Relaxed structures: P63/mmc Hf(10-10) on I222 Ag2BaSnS4(001)

6 cells of Hf(10-10) on 2 of Ag2BaSnS4(001), with [0001] along [110]; the film is strained by +4.5% and −2.3% in the plane and −1.0% along its normal. The learned potential PET-MAD placed the film on the substrate, for up to three pairs of terminations. DFT then relaxed up to 6 Å on each side of the interface, with the rest of the substrate held and the rest of the film rigid, and the same atoms of each slab alone.

The interface (Ag24Ba12Hf60S48Sn12), relaxed in r2SCAN+rVV10:
156
Lattice="6.8451 7.1502 0 -6.8451 7.1502 0 0 0 50.4" pbc="T T F"
Ag -0.009 0.015 7.139
S -4.937 5.763 7.07
S 1.908 5.763 7.07
Ag -0.009 7.165 7.139
S -1.927 8.564 7.071
S 4.918 8.564 7.071
Sn -3.429 7.159 8.316
Sn 3.416 7.159 8.316
Ba 0.001 3.582 8.579
Ba 0.001 10.732 8.579
S -2.082 5.752 9.774
S 4.763 5.752 9.774
S -4.769 8.562 9.786
S 2.076 8.562 9.786
Ag -0.001 0.006 10.096
Ag -0.001 7.156 10.096
Ag -3.425 3.58 10.906
Ag 3.42 3.58 10.906
S -1.383 2.164 11.132
S 1.377 4.994 11.134
S -1.383 9.314 11.132
S 1.376 12.144 11.134
Sn 0 3.575 12.49
Ba -3.423 7.15 12.49
Ba 3.423 7.15 12.49
Sn 0 10.725 12.49
S 1.39 2.184 13.869
S -1.39 4.966 13.869
S 1.39 9.334 13.869
S -1.39 12.116 13.869
Ag -3.423 3.575 14.014
Ag 3.423 3.575 14.014
Ag 0 0 15.011
Ag 0 7.15 15.011
S -4.813 5.759 15.156
S 2.032 5.759 15.156
S -2.032 8.541 15.156
S 4.813 8.541 15.156
Ba 0 3.575 16.535
Sn -3.423 7.15 16.535
Sn 3.423 7.15 16.535
Ba 0 10.725 16.535
S -2.032 5.759 17.914
S 4.813 5.759 17.914
S -4.813 8.541 17.914
S 2.032 8.541 17.914
Ag 0 0 18.058
Ag 0 7.15 18.058
Ag -3.423 3.575 19.056
Ag 3.423 3.575 19.056
S -1.39 2.184 19.201
S 1.39 4.966 19.201
S -1.39 9.334 19.201
S 1.39 12.116 19.201
Sn 0 3.575 20.579
Ba -3.423 7.15 20.579
Ba 3.423 7.15 20.579
Sn 0 10.725 20.579
S 1.39 2.184 21.958
S -1.39 4.966 21.958
S 1.39 9.334 21.958
S -1.39 12.116 21.958
Ag -3.423 3.575 22.103
Ag 3.423 3.575 22.103
Ag 0 0 23.101
Ag 0 7.15 23.101
S -4.813 5.759 23.245
S 2.032 5.759 23.245
S -2.032 8.541 23.245
S 4.813 8.541 23.245
Ba 0 3.575 24.624
Sn -3.423 7.15 24.624
Sn 3.423 7.15 24.624
Ba 0 10.725 24.624
S -1.982 5.695 25.883
S 1.965 8.598 25.865
S 4.829 5.855 26.078
S -4.747 8.544 26.066
Ag -0.007 7.132 26.175
Ag 0.015 0.086 26.296
Ag 3.38 10.649 27.055
S 1.464 4.828 27.258
S 1.318 12.06 27.265
Ag -3.279 10.658 27.432
S -1.342 2.405 27.659
S -1.206 9.296 27.663
Ba -3.384 6.809 28.429
Ba 3.043 7.185 28.412
Sn -0.32 4.414 28.923
Sn 0.779 10.328 28.954
Ag -1.154 1.586 30.07
S 4.87 5.273 30.147
S -5.333 8.655 30.127
Ag -2.038 9.729 30.063
S -3.114 4.138 30.674
S 0.513 7.498 30.665
Hf -1.157 5.647 31.414
Hf 2.016 9.494 31.433
Hf 0.927 3.411 31.727
Hf -0.175 11.665 31.732
Hf 4.431 6.957 31.881
Hf -3.659 8.237 31.864
Hf -6.451 7.53 32.424
Hf 3.783 4.018 32.465
Hf -0.746 8.706 32.542
Hf -1.929 2.842 32.569
Hf -4.196 5.28 32.605
Hf 1.619 6.372 32.613
Hf -0.209 4.667 34.323
Hf 1.011 10.516 34.313
Hf 2.056 2.267 34.377
Hf -2.413 6.955 34.363
Hf 3.221 8.236 34.369
Hf -1.272 12.893 34.385
Hf -0.766 1.61 35.173
Hf 2.695 5.188 35.225
Hf -5.304 6.414 35.225
Hf -1.89 9.95 35.178
Hf -3.033 4.028 35.278
Hf 0.407 7.582 35.271
Hf 0.966 3.416 37.118
Hf -1.316 5.8 37.118
Hf 4.388 6.991 37.118
Hf -3.598 8.183 37.118
Hf 2.106 9.375 37.118
Hf -0.175 11.758 37.118
Hf 0.396 0.438 37.974
Hf -1.886 2.821 37.974
Hf 3.819 4.013 37.974
Hf -4.167 5.204 37.974
Hf 1.537 6.396 37.974
Hf -0.745 8.78 37.974
Hf 2.103 2.222 39.84
Hf -0.179 4.606 39.84
Hf 5.525 5.797 39.84
Hf -2.461 6.989 39.84
Hf 3.244 8.181 39.84
Hf 0.962 10.564 39.84
Hf -0.747 1.63 40.712
Hf -3.028 4.013 40.712
Hf 2.676 5.205 40.712
Hf -5.31 6.396 40.712
Hf 0.394 7.588 40.712
Hf -1.887 9.972 40.712
Hf 0.965 3.418 42.51
Hf -1.316 5.801 42.51
Hf 4.388 6.993 42.51
Hf -3.598 8.185 42.51
Hf 2.106 9.377 42.51
Hf -0.175 11.76 42.51
Hf 0.397 0.442 43.356
Hf -1.885 2.825 43.356
Hf 3.82 4.017 43.356
Hf -4.166 5.209 43.356
Hf 1.538 6.401 43.356
Hf -0.744 8.784 43.356

The strained slab of P63/mmc Hf(10-10) alone (Hf60), relaxed in r2SCAN+rVV10:
60
Lattice="6.8451 7.1502 0 -6.8451 7.1502 0 0 0 25.6" pbc="T T F"
Hf 0.98 3.398 6.988
Hf -1.301 5.782 6.988
Hf 4.403 6.973 6.988
Hf -3.583 8.165 6.988
Hf 2.121 9.357 6.988
Hf -0.161 11.74 6.988
Hf -1.872 2.802 7.797
Hf -4.154 5.186 7.797
Hf 1.55 6.377 7.797
Hf -6.436 7.569 7.797
Hf -0.731 8.761 7.797
Hf -3.013 11.144 7.797
Hf -0.161 4.589 9.631
Hf -2.443 6.973 9.631
Hf 3.261 8.164 9.631
Hf -4.725 9.356 9.631
Hf 0.98 10.548 9.631
Hf -1.302 12.931 9.631
Hf -0.732 1.61 10.479
Hf -3.014 3.993 10.479
Hf 2.691 5.185 10.479
Hf -5.295 6.377 10.479
Hf 0.409 7.568 10.479
Hf -1.873 9.952 10.479
Hf 0.98 3.398 12.371
Hf -1.302 5.781 12.371
Hf 4.402 6.973 12.371
Hf -3.584 8.165 12.371
Hf 2.121 9.357 12.371
Hf -0.161 11.74 12.371
Hf -1.871 2.803 13.227
Hf -4.153 5.186 13.227
Hf 1.551 6.378 13.227
Hf -6.435 7.569 13.227
Hf -0.731 8.761 13.227
Hf -3.012 11.145 13.227
Hf -0.164 4.587 15.094
Hf -2.446 6.971 15.094
Hf 3.258 8.162 15.094
Hf -4.728 9.354 15.094
Hf 0.976 10.546 15.094
Hf -1.305 12.929 15.094
Hf -0.732 1.611 15.966
Hf -3.014 3.995 15.966
Hf 2.69 5.186 15.966
Hf -5.296 6.378 15.966
Hf 0.409 7.57 15.966
Hf -1.873 9.953 15.966
Hf 0.98 3.4 17.764
Hf -1.302 5.783 17.764
Hf 4.402 6.975 17.764
Hf -3.584 8.167 17.764
Hf 2.121 9.358 17.764
Hf -0.161 11.742 17.764
Hf -1.87 2.807 18.609
Hf -4.152 5.19 18.609
Hf 1.552 6.382 18.609
Hf -6.434 7.574 18.609
Hf -0.729 8.766 18.609
Hf -3.011 11.149 18.609
